Relaxed surfaces of Ba2PdRh (P-3m1)

Miller indices refer to the conventional cell with roughly a = 5.0 Å, c = 5.5 Å. A slab's termination, or an adsorbate's site, needn't be the most stable one. Unless it was free, the lattice is the bulk crystal's, which may come from another functional.

A (10-10) slab with Ba2 beyond the crystal's formula (Ba6Pd2Rh2), relaxed in r2SCAN:
10
Lattice="5.0379 0 0 0 5.4523 0 0 0 25.9803" pbc="T T F"
Ba 2.519 1.451 8.011
Ba 0 4.072 9.509
Rh 2.519 2.718 10.589
Pd 2.519 0.005 10.829
Ba 0 1.428 12.289
Ba 2.519 4.024 13.691
Pd 0 5.448 15.151
Rh 0 2.734 15.391
Ba 2.519 1.381 16.471
Ba 0 4.002 17.97

A (10-10) slab with Ba2 beyond the crystal's formula (Ba14Pd6Rh6), relaxed in r2SCAN:
26
Lattice="5.0379 0 0 0 10.9046 0 0 0 30.3433" pbc="T T F"
Ba 2.519 1.431 8.13
Ba 0 4.584 9.321
Ba 0 8.941 9.414
Rh 2.519 2.812 10.392
Rh 2.519 8.138 10.72
Pd 2.519 10.826 10.692
Pd 2.519 5.464 10.959
Ba 0 1.448 11.966
Ba 0 6.804 12.541
Ba 2.519 9.502 13.653
Ba 2.519 3.95 13.785
Pd 0 0.047 14.96
Rh 0 2.726 15.172
Rh 0 8.178 15.172
Pd 0 5.405 15.383
Ba 2.519 1.502 16.558
Ba 2.519 6.854 16.69
Ba 0 9.553 17.803
Ba 0 4.004 18.377
Pd 2.519 10.893 19.384
Rh 2.519 8.219 19.623
Pd 2.519 5.531 19.652
Rh 2.519 2.64 19.952
Ba 0 7.416 20.929
Ba 0 0.869 21.022
Ba 2.519 4.021 22.213

A (10-10) slab with Ba6 beyond the crystal's formula (Ba14Pd4Rh4), relaxed in r2SCAN:
22
Lattice="5.4523 0 0 0 10.0759 0 0 0 30.3433" pbc="T T F"
Ba 1.498 7.557 7.864
Ba 4.085 0.048 9.428
Ba 4.085 4.99 9.428
Rh 2.771 7.557 10.479
Pd 0.046 7.557 10.656
Ba 1.412 5.154 12.348
Ba 1.412 9.96 12.348
Ba 4.059 7.557 13.645
Ba 4.014 2.519 13.869
Pd 0 0 15.172
Rh 2.726 0 15.172
Pd 0 5.038 15.172
Rh 2.726 5.038 15.172
Ba 1.438 7.557 16.475
Ba 1.393 2.519 16.699
Ba 4.04 0.116 17.995
Ba 4.04 4.922 17.995
Pd 5.406 2.519 19.688
Rh 2.682 2.519 19.864
Ba 1.367 5.086 20.915
Ba 1.367 10.028 20.915
Ba 3.955 2.519 22.48
